Relaxed structures from a DFT study of N on Zr's site in free-standing monolayer ZrNCl (β)

They can include metastable forms and reference structures, such as a clean host or a free molecule. Learned potentials proposed many of the starting structures, and made any amorphous part.

A slab (Cl54N55Zr53, charge -1), relaxed in HSE06:
162
Lattice="16.2183 9.3637 0 -16.2183 9.3637 0 0 0 22" pbc="T T F"
Cl -3.635 2.127 7.811
Cl 0.002 2.046 7.909
Cl -8.975 5.185 7.912
Cl -5.4 5.208 7.912
Cl -1.811 5.229 7.896
Cl 1.789 5.228 7.901
Cl 5.388 5.198 7.922
Cl 8.979 5.193 7.907
Cl -10.813 8.315 7.92
Cl -7.209 8.321 7.917
Cl -3.612 8.341 7.911
Cl 3.609 8.332 7.913
Cl 7.212 8.317 7.914
Cl 10.826 8.343 7.916
Cl -0.003 8.36 7.907
Cl 14.448 8.355 7.909
Cl -9.034 11.437 7.924
Cl -5.428 11.44 7.913
Cl 1.811 11.449 7.918
Cl 5.432 11.429 7.914
Cl 9.03 11.436 7.917
Cl -1.813 11.458 7.918
Cl -0.003 14.548 7.944
Cl 3.647 14.543 7.903
Cl -3.635 14.564 7.9
Cl 3.573 2.081 7.967
Cl 1.652 17.759 8.084
Zr -1.91 1.154 9.491
Zr 7.179 4.147 9.734
Zr -7.197 4.157 9.729
Zr -3.621 4.208 9.724
Zr -0.003 4.21 9.7
Zr 3.588 4.172 9.746
Zr -9 7.275 9.732
Zr -5.412 7.299 9.729
Zr -1.803 7.323 9.716
Zr 1.804 7.313 9.72
Zr 5.399 7.279 9.73
Zr 8.992 7.268 9.721
Zr 12.596 7.284 9.713
Zr -7.231 10.401 9.732
Zr -3.618 10.417 9.727
Zr 0 10.433 9.734
Zr 3.618 10.406 9.73
Zr 7.216 10.396 9.73
Zr 10.806 10.401 9.74
Zr -5.432 13.518 9.716
Zr -1.826 13.52 9.741
Zr 1.835 13.506 9.743
Zr 5.431 13.516 9.727
Zr -12.586 7.268 9.75
Zr -10.833 10.39 9.756
Zr 0.013 16.5 9.824
Zr 1.822 1.083 9.872
N -1.84 3.132 10.126
N 10.784 6.229 10.145
N -0.001 6.288 10.146
N -1.88 15.595 10.147
N -5.385 3.111 10.167
N 5.381 3.116 10.185
N 1.762 3.185 10.163
N -10.766 6.216 10.166
N -7.192 6.232 10.171
N 7.192 6.231 10.168
N -3.603 6.271 10.163
N 3.592 6.256 10.17
N -12.61 9.344 10.178
N -9.019 9.354 10.178
N -5.418 9.37 10.171
N -1.808 9.393 10.166
N 1.804 9.389 10.169
N 5.418 9.357 10.172
N 9.018 9.356 10.168
N 12.664 9.437 10.151
N -7.236 12.477 10.167
N -3.629 12.487 10.166
N -0.005 12.501 10.18
N 3.64 12.47 10.172
N 7.238 12.472 10.169
N 1.887 15.551 10.151
N 16 9.357 10.405
N 15.157 9.312 11.415
N -1.635 1.029 11.783
N -0.043 4.23 11.829
N 12.535 7.293 11.833
N 0.037 16.298 11.827
N 1.942 1.15 11.861
N -7.177 4.148 11.877
N -3.584 4.185 11.868
N 3.592 4.179 11.891
N 7.186 4.155 11.883
N -12.551 7.256 11.866
N -8.982 7.275 11.881
N -5.404 7.291 11.879
N -1.806 7.315 11.865
N 1.798 7.311 11.869
N 5.399 7.279 11.88
N 8.988 7.275 11.868
N -10.812 10.398 11.902
N -7.218 10.402 11.882
N -3.617 10.411 11.877
N -0.002 10.418 11.882
N 3.62 10.392 11.881
N 7.221 10.394 11.879
N 10.839 10.374 11.879
N -5.437 13.516 11.864
N -1.828 13.517 11.887
N 1.835 13.474 11.895
N 5.439 13.504 11.877
Zr -5.375 3.109 12.317
Zr 5.375 3.107 12.338
Zr -1.733 3.178 12.303
Zr -10.793 6.234 12.328
Zr -7.196 6.237 12.326
Zr 3.59 6.245 12.33
Zr 7.191 6.23 12.325
Zr 10.785 6.229 12.308
Zr -3.598 6.264 12.321
Zr -0.004 6.287 12.311
Zr 9.02 9.35 12.322
Zr 12.647 9.29 12.342
Zr -9.024 9.356 12.337
Zr -5.415 9.373 12.327
Zr -1.806 9.392 12.323
Zr 1.803 9.384 12.326
Zr 5.414 9.356 12.327
Zr -7.231 12.479 12.324
Zr -3.619 12.498 12.327
Zr -0.001 12.512 12.333
Zr 3.629 12.474 12.337
Zr 7.229 12.476 12.325
Zr -1.782 15.63 12.347
Zr 1.777 3.104 12.36
Zr -12.657 9.353 12.371
Zr 1.832 15.582 12.37
Cl -3.53 2.054 14.061
Cl -0.053 2.285 14.097
Cl -8.967 5.18 14.134
Cl -5.381 5.191 14.128
Cl -1.817 5.247 14.109
Cl 5.399 5.214 14.139
Cl 8.99 5.2 14.128
Cl 1.779 5.263 14.124
Cl 14.223 8.232 14.137
Cl -10.749 8.3 14.145
Cl -7.189 8.317 14.138
Cl -3.605 8.332 14.131
Cl -0.009 8.339 14.128
Cl 3.605 8.325 14.134
Cl 7.21 8.317 14.132
Cl 10.783 8.319 14.118
Cl -9.005 11.447 14.142
Cl -5.421 11.444 14.132
Cl -1.82 11.436 14.134
Cl 1.817 11.414 14.143
Cl 5.438 11.421 14.138
Cl 9.047 11.433 14.126
Cl -3.667 14.547 14.119
Cl 3.676 14.501 14.148
Cl 1.957 17.566 14.117
Cl 3.621 2.115 14.176
Cl -0.005 14.48 14.189

A slab (Cl54N55Zr53, charge -1, net moment 2 μB), relaxed in HSE06:
162
Lattice="16.2183 9.3637 0 -16.2183 9.3637 0 0 0 22" pbc="T T F"
Cl 14.407 8.321 7.803
Cl 0.006 2.041 7.895
Cl 3.618 2.101 7.916
Cl -1.804 5.136 7.945
Cl -5.379 5.172 7.941
Cl 1.787 5.24 7.896
Cl 5.387 5.22 7.905
Cl 8.968 5.184 7.896
Cl -10.78 8.299 7.892
Cl -7.181 8.29 7.921
Cl -3.589 8.29 7.931
Cl -0.009 8.333 7.921
Cl 7.187 8.342 7.916
Cl 10.782 8.321 7.892
Cl -14.466 8.367 7.896
Cl 3.594 8.36 7.92
Cl -9.009 11.425 7.903
Cl -5.409 11.411 7.909
Cl -1.804 11.441 7.924
Cl 9.019 11.446 7.933
Cl 12.597 11.446 7.878
Cl 1.794 11.472 7.933
Cl 5.396 11.47 7.929
Cl -3.647 14.544 7.883
Cl -0.018 14.542 7.876
Cl 7.227 14.548 7.923
Cl 3.565 14.589 7.931
Zr 14.385 10.365 9.568
Zr -0.045 16.606 9.578
Zr 0.003 4.155 9.717
Zr 3.605 4.193 9.719
Zr 7.187 4.152 9.716
Zr -12.615 7.293 9.713
Zr -8.999 7.264 9.726
Zr -5.387 7.253 9.745
Zr -1.795 7.281 9.742
Zr 1.793 7.306 9.725
Zr 5.386 7.306 9.727
Zr 8.974 7.272 9.714
Zr 12.557 7.258 9.677
Zr -10.787 10.392 9.717
Zr -7.201 10.377 9.725
Zr -3.603 10.396 9.737
Zr -0.004 10.424 9.741
Zr 3.59 10.441 9.744
Zr 7.201 10.414 9.742
Zr 10.807 10.382 9.744
Zr -5.436 13.496 9.707
Zr -1.82 13.532 9.735
Zr 5.405 13.532 9.739
Zr 9.029 13.511 9.745
Zr 1.894 1.092 9.774
Zr -3.577 4.12 9.771
Zr 1.774 13.575 9.762
N 1.792 3.2 10.13
N -12.559 9.336 10.122
N 12.619 9.365 10.133
N -5.458 15.571 10.133
N -1.865 15.612 10.097
N -1.795 2.968 10.211
N -5.372 3.101 10.19
N 5.397 3.118 10.154
N -10.802 6.235 10.158
N -7.19 6.218 10.179
N -3.582 6.203 10.191
N 0.003 6.244 10.164
N 7.173 6.241 10.157
N 3.589 6.272 10.162
N -8.992 9.34 10.16
N -5.392 9.334 10.176
N -16.211 9.36 10.171
N -1.8 9.362 10.179
N 1.798 9.391 10.175
N 5.393 9.39 10.178
N 8.997 9.357 10.17
N -7.237 12.457 10.154
N -3.62 12.481 10.16
N 0 12.501 10.174
N 3.576 12.527 10.184
N 7.218 12.494 10.182
N 1.723 15.697 10.157
N -0.446 18.464 11.466
N 14.685 9.889 11.743
N -0.271 17.113 11.734
N 2.009 1.165 11.791
N -0.034 4.18 11.844
N -3.682 16.598 11.815
N 3.591 16.616 11.835
N -3.524 4.107 11.903
N 3.615 4.19 11.867
N 7.199 4.157 11.865
N -8.991 7.258 11.872
N -5.382 7.255 11.892
N -1.797 7.288 11.886
N 1.791 7.311 11.873
N 5.39 7.306 11.876
N 8.971 7.27 11.86
N -10.782 10.403 11.866
N -7.201 10.38 11.873
N -3.601 10.398 11.884
N -0.007 10.447 11.885
N 3.588 10.441 11.89
N 7.21 10.407 11.889
N 10.838 10.364 11.885
N -5.439 13.504 11.855
N 5.414 13.53 11.883
N 9.044 13.497 11.891
N -1.84 13.555 11.872
N 1.797 13.624 11.889
Zr -1.674 3.045 12.326
Zr 1.818 3.097 12.327
Zr 5.392 3.113 12.307
Zr -10.824 6.249 12.312
Zr -7.193 6.222 12.328
Zr -3.573 6.208 12.336
Zr 7.178 6.237 12.312
Zr 0.004 6.253 12.319
Zr 3.592 6.256 12.32
Zr 12.651 9.234 12.319
Zr -9.01 9.345 12.317
Zr -5.398 9.347 12.326
Zr 9.012 9.348 12.32
Zr -12.63 9.38 12.322
Zr -1.795 9.381 12.328
Zr 1.79 9.397 12.324
Zr 5.392 9.387 12.328
Zr 10.856 12.444 12.328
Zr -7.229 12.463 12.309
Zr -3.62 12.491 12.314
Zr 3.585 12.541 12.33
Zr 7.217 12.486 12.331
Zr -0.013 12.561 12.308
Zr -5.463 15.571 12.297
Zr -1.839 15.676 12.297
Zr 1.729 15.766 12.295
Cl 12.772 11.315 14.036
Cl 3.649 2.11 14.147
Cl 0.024 2.192 14.076
Cl -8.989 5.189 14.13
Cl -5.361 5.152 14.137
Cl -1.78 5.187 14.123
Cl 1.799 5.245 14.117
Cl 5.403 5.218 14.125
Cl 8.985 5.188 14.116
Cl -14.303 8.285 14.077
Cl -10.779 8.304 14.114
Cl -7.192 8.301 14.131
Cl -3.591 8.317 14.136
Cl -0.002 8.349 14.134
Cl 7.197 8.323 14.126
Cl 10.758 8.282 14.103
Cl 3.592 8.351 14.131
Cl -8.999 11.437 14.123
Cl -5.416 11.433 14.125
Cl 9.048 11.423 14.136
Cl -1.804 11.486 14.126
Cl 1.778 11.511 14.126
Cl 5.409 11.459 14.137
Cl -3.664 14.534 14.09
Cl 3.597 14.593 14.11
Cl -0.035 14.741 14.062
Cl -2.098 17.498 14.197

A slab (Cl54N55Zr53, net moment 1 μB), relaxed in HSE06:
162
Lattice="16.2183 9.3637 0 -16.2183 9.3637 0 0 0 22" pbc="T T F"
Cl 12.551 11.476 7.825
Cl -0.005 2.074 7.898
Cl 1.78 5.237 7.931
Cl 5.392 5.209 7.948
Cl 8.982 5.198 7.943
Cl -10.794 8.304 7.938
Cl -0.015 8.343 7.942
Cl 3.607 8.34 7.945
Cl 14.416 8.324 7.899
Cl -9.021 11.432 7.948
Cl -5.424 11.426 7.945
Cl -1.82 11.446 7.948
Cl 1.803 11.453 7.948
Cl -3.649 14.56 7.931
Cl 3.626 14.551 7.938
Cl 3.594 2.095 7.972
Cl -5.383 5.172 7.975
Cl -1.824 5.158 7.971
Cl -7.196 8.298 7.953
Cl -3.608 8.306 7.954
Cl 7.217 8.328 7.955
Cl 10.835 8.357 7.971
Cl 5.43 11.439 7.953
Cl 9.043 11.431 7.975
Cl 7.248 14.537 7.952
Cl -0.022 14.559 7.971
Cl 1.672 17.757 8.064
Zr 14.256 10.492 9.417
Zr -0.003 4.19 9.737
Zr 1.8 7.312 9.74
Zr -5.437 13.505 9.74
Zr -3.634 16.627 9.738
Zr 7.183 4.148 9.753
Zr -3.605 4.179 9.797
Zr 3.598 4.189 9.756
Zr -9 7.266 9.754
Zr -5.409 7.28 9.764
Zr -1.804 7.309 9.755
Zr 5.396 7.288 9.754
Zr 8.982 7.264 9.755
Zr -10.802 10.389 9.763
Zr -7.22 10.39 9.754
Zr -3.619 10.403 9.754
Zr -0.005 10.425 9.753
Zr 3.606 10.414 9.754
Zr 7.205 10.4 9.764
Zr 10.792 10.388 9.798
Zr -14.317 10.458 9.821
Zr -1.833 13.509 9.756
Zr 1.816 13.515 9.763
Zr 5.422 13.517 9.754
Zr 9.021 13.514 9.77
Zr -0.001 16.525 9.821
Zr 3.626 16.628 9.752
N -1.819 3.016 10.226
N 5.386 3.117 10.198
N 1.767 3.198 10.168
N -7.192 6.218 10.21
N -3.602 6.24 10.214
N 7.187 6.234 10.198
N 10.779 6.223 10.181
N -0.004 6.273 10.181
N 3.592 6.264 10.193
N -12.579 9.337 10.17
N -9.006 9.343 10.2
N -5.413 9.353 10.203
N -1.809 9.379 10.198
N 1.798 9.388 10.192
N 5.408 9.367 10.203
N 9.01 9.355 10.214
N 12.693 9.424 10.228
N -7.236 12.468 10.192
N -3.633 12.477 10.193
N -0.011 12.497 10.198
N 3.62 12.484 10.2
N 7.233 12.475 10.21
N 10.848 12.459 10.228
N -1.891 15.59 10.169
N 1.839 15.58 10.17
N 5.44 15.581 10.188
N 16.053 9.454 10.269
N 15.66 9.673 11.483
N 1.971 1.162 11.83
N 14.659 10.258 11.838
N -0.025 16.431 11.83
N -3.566 4.173 11.932
N -0.051 4.225 11.868
N 3.598 4.183 11.902
N 7.188 4.152 11.903
N -8.99 7.266 11.903
N -5.405 7.28 11.915
N -1.807 7.307 11.902
N 1.797 7.313 11.89
N 5.395 7.286 11.905
N 8.982 7.267 11.903
N 12.53 7.288 11.869
N -10.802 10.396 11.91
N -7.215 10.393 11.905
N -3.617 10.404 11.905
N -0.007 10.419 11.903
N 3.606 10.407 11.905
N 7.207 10.397 11.915
N 10.817 10.358 11.932
N -5.439 13.507 11.89
N -1.828 13.512 11.902
N 1.81 13.513 11.91
N 5.426 13.509 11.903
N 9.044 13.501 11.918
N 3.64 16.621 11.868
Zr 0.006 6.293 12.341
Zr 1.799 9.388 12.35
Zr -7.236 12.468 12.35
Zr -5.451 15.568 12.342
Zr 5.406 15.601 12.349
Zr 1.799 3.107 12.366
Zr 5.379 3.104 12.351
Zr -1.733 3.215 12.408
Zr -7.205 6.233 12.363
Zr 3.59 6.25 12.353
Zr 7.179 6.225 12.355
Zr -3.601 6.269 12.367
Zr 12.563 9.249 12.41
Zr -9.022 9.349 12.36
Zr 8.984 9.34 12.368
Zr -12.648 9.355 12.373
Zr -5.416 9.366 12.359
Zr -1.806 9.39 12.354
Zr 5.395 9.364 12.359
Zr -3.622 12.486 12.353
Zr -0.003 12.509 12.352
Zr 3.606 12.494 12.36
Zr 7.213 12.479 12.363
Zr 10.831 12.469 12.373
Zr -1.795 15.608 12.366
Zr 1.788 15.632 12.373
Cl -0.035 2.284 14.127
Cl 1.785 5.258 14.138
Cl 14.218 8.243 14.129
Cl 12.723 11.377 14.086
Cl -3.666 14.545 14.138
Cl 1.942 17.6 14.112
Cl 3.616 2.11 14.174
Cl -5.378 5.176 14.164
Cl -1.808 5.244 14.159
Cl 5.394 5.21 14.153
Cl 8.987 5.191 14.151
Cl -10.768 8.3 14.15
Cl -7.196 8.31 14.159
Cl -3.606 8.329 14.16
Cl -0.007 8.341 14.151
Cl 3.596 8.331 14.153
Cl 7.198 8.314 14.161
Cl 10.768 8.3 14.16
Cl -9.01 11.441 14.156
Cl -5.422 11.439 14.153
Cl -1.819 11.443 14.154
Cl 1.801 11.438 14.156
Cl 5.419 11.433 14.16
Cl 9.042 11.426 14.165
Cl -0.023 14.532 14.175
Cl 3.642 14.531 14.15
Cl 7.237 14.544 14.155

A slab (Cl54N55Zr53, charge -2, net moment 1 μB), relaxed in HSE06:
162
Lattice="16.2183 9.3637 0 -16.2183 9.3637 0 0 0 22" pbc="T T F"
Cl -0.017 2.223 7.714
Cl 14.282 8.271 7.718
Cl 8.991 5.206 7.849
Cl -0.013 8.34 7.847
Cl 3.617 8.348 7.847
Cl -5.421 11.421 7.847
Cl 1.804 11.475 7.85
Cl 12.558 11.474 7.822
Cl 3.566 2.092 7.895
Cl -5.364 5.145 7.914
Cl -1.821 5.123 7.93
Cl -8.961 5.173 7.866
Cl 1.781 5.24 7.855
Cl 5.392 5.208 7.852
Cl -14.396 8.313 7.872
Cl -10.795 8.311 7.858
Cl -7.195 8.286 7.864
Cl -3.601 8.283 7.863
Cl 7.246 8.34 7.864
Cl 10.874 8.381 7.935
Cl -9.034 11.427 7.851
Cl 9.078 11.435 7.915
Cl -1.815 11.456 7.852
Cl 5.444 11.452 7.863
Cl -3.649 14.567 7.857
Cl -0.031 14.595 7.895
Cl 3.623 14.557 7.858
Zr -1.703 0.986 9.306
Zr -7.175 4.142 9.714
Zr -0.002 4.168 9.714
Zr 3.575 4.171 9.684
Zr -12.617 7.285 9.682
Zr -9.004 7.262 9.683
Zr -5.39 7.258 9.698
Zr -1.802 7.302 9.692
Zr 1.803 7.313 9.662
Zr 5.402 7.293 9.675
Zr 8.994 7.274 9.695
Zr 12.606 7.284 9.719
Zr -10.847 10.383 9.694
Zr -7.232 10.381 9.672
Zr -3.616 10.402 9.675
Zr 0.002 10.443 9.67
Zr 3.612 10.438 9.672
Zr 7.236 10.403 9.698
Zr -9.043 13.504 9.671
Zr -5.432 13.508 9.663
Zr -1.826 13.547 9.684
Zr 5.427 13.53 9.684
Zr 1.802 13.567 9.694
Zr 1.773 1.042 9.773
Zr -3.55 4.108 9.766
Zr 10.888 10.382 9.77
Zr -0.016 16.673 9.772
N -0.093 0.054 9.913
N 5.372 3.114 10.114
N 1.753 3.181 10.118
N -10.788 6.227 10.109
N -7.183 6.216 10.132
N -3.583 6.197 10.147
N 7.191 6.226 10.108
N 10.773 6.222 10.114
N -0.003 6.285 10.111
N 3.6 6.265 10.104
N -12.621 9.342 10.121
N -9.024 9.339 10.114
N -5.418 9.346 10.111
N -1.798 9.39 10.106
N 1.807 9.399 10.094
N 5.413 9.38 10.111
N 9.057 9.372 10.149
N -7.237 12.465 10.096
N -3.624 12.478 10.105
N -0.013 12.517 10.113
N 3.616 12.512 10.114
N 7.245 12.475 10.133
N -1.883 15.622 10.119
N 1.819 15.624 10.121
N 10.868 12.447 10.195
N -1.753 2.924 10.265
N 12.823 9.425 10.281
N 1.937 1.167 11.827
N 3.603 4.182 11.832
N 7.186 4.154 11.819
N -0.031 4.267 11.847
N -12.576 7.26 11.817
N -8.987 7.271 11.83
N -5.405 7.271 11.845
N -1.797 7.32 11.834
N 1.816 7.344 11.808
N 5.392 7.294 11.821
N 8.978 7.26 11.836
N -10.82 10.396 11.841
N -7.216 10.38 11.82
N -3.618 10.411 11.821
N -0.006 10.429 11.818
N 3.619 10.422 11.819
N 7.22 10.409 11.846
N -5.453 13.485 11.81
N -1.821 13.515 11.831
N 1.806 13.538 11.84
N 5.426 13.513 11.83
N -0.044 16.466 11.824
N -3.536 4.173 11.901
N 12.504 7.258 11.851
N 10.835 10.337 11.905
N 9.065 13.491 11.861
N -1.204 0.771 12.334
Zr -5.37 3.101 12.319
Zr 1.817 3.115 12.32
Zr -10.818 6.246 12.268
Zr -7.205 6.23 12.28
Zr 7.174 6.225 12.261
Zr -3.59 6.278 12.289
Zr 0.026 6.325 12.269
Zr 3.595 6.258 12.261
Zr -9.031 9.35 12.269
Zr 8.984 9.332 12.293
Zr -12.667 9.364 12.31
Zr -5.414 9.36 12.262
Zr -1.804 9.4 12.259
Zr 1.809 9.409 12.251
Zr 5.403 9.373 12.262
Zr -10.838 12.467 12.264
Zr -7.244 12.454 12.252
Zr -3.623 12.484 12.261
Zr 0.002 12.517 12.263
Zr 3.605 12.509 12.268
Zr 7.218 12.488 12.281
Zr -5.467 15.541 12.272
Zr -1.79 15.596 12.317
Zr 1.775 15.652 12.309
Zr -1.704 3.259 12.371
Zr 12.536 9.208 12.379
N 15.85 9.556 12.743
Cl -3.421 1.975 14.05
Cl 3.648 2.133 14.136
Cl -8.974 5.18 14.097
Cl -5.369 5.174 14.116
Cl 5.405 5.221 14.083
Cl -1.82 5.321 14.12
Cl 1.841 5.344 14.087
Cl -14.184 8.188 14.15
Cl -10.74 8.305 14.093
Cl -7.19 8.308 14.089
Cl -3.609 8.346 14.094
Cl 7.185 8.316 14.095
Cl 10.698 8.276 14.127
Cl 0.006 8.372 14.083
Cl 3.612 8.358 14.076
Cl -9.004 11.439 14.087
Cl -5.431 11.42 14.077
Cl -1.819 11.436 14.082
Cl 1.808 11.442 14.086
Cl 5.426 11.437 14.09
Cl 9.052 11.426 14.116
Cl -7.248 14.535 14.084
Cl -3.705 14.466 14.089
Cl -0.025 14.503 14.135
Cl 3.655 14.513 14.092
Cl 0.052 2.58 14.286
Cl -2.196 17.412 14.272

A slab (Cl54N55Zr53, charge +2, net moment 1 μB), relaxed in rev-vdW-DF2:
162
Lattice="16.242 9.3773 0 -16.242 9.3773 0 0 0 22" pbc="T T F"
Cl 0 2.268 7.668
Cl -14.319 8.279 7.724
Cl 14.319 8.279 7.723
Cl -3.618 2.12 7.838
Cl 3.617 2.12 7.839
Cl -1.797 5.149 7.948
Cl 1.797 5.149 7.948
Cl -8.989 5.21 7.894
Cl -5.376 5.177 7.929
Cl 5.376 5.177 7.929
Cl 8.989 5.21 7.894
Cl -7.251 8.332 7.904
Cl -3.624 8.315 7.887
Cl 0 8.325 7.874
Cl 3.624 8.315 7.887
Cl 7.251 8.332 7.904
Cl -10.887 8.393 7.936
Cl 10.886 8.393 7.935
Cl -9.101 11.453 7.932
Cl -5.46 11.456 7.881
Cl -1.824 11.467 7.856
Cl 1.824 11.467 7.856
Cl 5.46 11.456 7.881
Cl 9.1 11.453 7.932
Cl -3.652 14.594 7.864
Cl 0 14.604 7.861
Cl 3.652 14.594 7.864
Zr -1.728 1.019 9.341
Zr 1.728 1.019 9.342
Zr 0 10.445 9.645
Zr -1.822 13.555 9.641
Zr 1.822 13.555 9.641
N -0.001 0.043 9.735
Zr -3.56 4.147 9.745
Zr 3.56 4.147 9.745
Zr -7.18 4.154 9.702
Zr 0 4.163 9.725
Zr 7.18 4.154 9.702
Zr -12.641 7.307 9.669
Zr -9.025 7.288 9.693
Zr -5.416 7.289 9.691
Zr -1.809 7.318 9.678
Zr 1.809 7.318 9.678
Zr 5.416 7.289 9.691
Zr 9.025 7.288 9.693
Zr 12.641 7.307 9.669
Zr -7.262 10.414 9.69
Zr -3.633 10.43 9.659
Zr 3.633 10.43 9.659
Zr 7.262 10.414 9.69
Zr -5.443 13.541 9.662
Zr 5.443 13.541 9.662
Zr 0 16.679 9.657
Zr -10.913 10.409 9.753
Zr 10.913 10.409 9.753
N -10.824 6.248 10.127
N 10.824 6.248 10.127
N 0 6.272 10.139
N -5.439 9.38 10.137
N -1.814 9.408 10.113
N 1.814 9.408 10.113
N 5.439 9.38 10.137
N -7.259 12.499 10.142
N -3.629 12.516 10.11
N 0 12.525 10.094
N 3.628 12.516 10.11
N 7.259 12.499 10.142
N -1.849 15.642 10.08
N 1.849 15.642 10.08
N -5.348 3.102 10.196
N 5.348 3.102 10.196
N -7.213 6.237 10.155
N -3.6 6.239 10.161
N 3.6 6.239 10.161
N 7.213 6.237 10.155
N -9.085 9.383 10.167
N 9.085 9.383 10.167
N -12.865 9.455 10.244
N 12.865 9.455 10.244
N -1.752 2.984 10.256
N 1.752 2.985 10.256
N 0 16.536 11.743
N -12.587 7.284 11.828
N 12.588 7.284 11.828
N -1.811 7.352 11.842
N 1.811 7.352 11.842
N -3.63 10.44 11.832
N 3.63 10.44 11.832
N 0 10.451 11.818
N -5.447 13.528 11.833
N 5.447 13.528 11.833
N -1.815 13.556 11.812
N 1.815 13.556 11.812
N -7.165 4.144 11.871
N 7.165 4.144 11.871
N -3.546 4.189 11.91
N 3.546 4.189 11.91
N 0 4.282 11.873
N -9.014 7.278 11.861
N -5.416 7.304 11.861
N 5.416 7.304 11.861
N 9.014 7.278 11.86
N -10.914 10.363 11.903
N -7.254 10.411 11.859
N 7.254 10.411 11.859
N 10.914 10.363 11.902
N -1.174 0.883 12.098
N 1.174 0.885 12.096
N 0 0.818 12.171
Zr -5.37 3.104 12.347
Zr 5.37 3.104 12.348
Zr -7.205 6.241 12.325
Zr 7.205 6.241 12.325
Zr -3.608 6.303 12.327
Zr 3.608 6.303 12.327
Zr 0 6.373 12.315
Zr -9.051 9.357 12.329
Zr -5.431 9.394 12.309
Zr -1.813 9.435 12.291
Zr 1.813 9.435 12.292
Zr 5.431 9.394 12.309
Zr 9.051 9.357 12.328
Zr -7.248 12.492 12.315
Zr -3.617 12.523 12.294
Zr 0 12.538 12.268
Zr 3.617 12.523 12.294
Zr 7.248 12.492 12.315
Zr -5.434 15.596 12.31
Zr 5.434 15.596 12.31
Zr -1.767 15.653 12.3
Zr 1.767 15.653 12.3
Zr -1.743 3.27 12.423
Zr 1.743 3.27 12.424
Zr -12.69 9.257 12.373
Zr 12.69 9.257 12.372
Cl -3.421 2.011 14.058
Cl 3.421 2.012 14.058
Cl -5.38 5.201 14.119
Cl 5.38 5.201 14.12
Cl -1.816 5.344 14.124
Cl 1.816 5.344 14.124
Cl -10.833 8.3 14.113
Cl -7.227 8.329 14.109
Cl 7.227 8.329 14.109
Cl 10.833 8.3 14.113
Cl -3.615 8.379 14.099
Cl 0 8.408 14.097
Cl 3.615 8.379 14.1
Cl -9.083 11.441 14.117
Cl 9.083 11.441 14.116
Cl -5.436 11.463 14.095
Cl -1.809 11.489 14.077
Cl 1.809 11.489 14.078
Cl 5.436 11.462 14.095
Cl -7.241 14.565 14.106
Cl -3.644 14.554 14.082
Cl 0 14.571 14.093
Cl 3.644 14.554 14.082
Cl 7.241 14.565 14.105
Cl -1.946 17.579 14.123
Cl 1.946 17.58 14.123
Cl 0 2.606 14.332
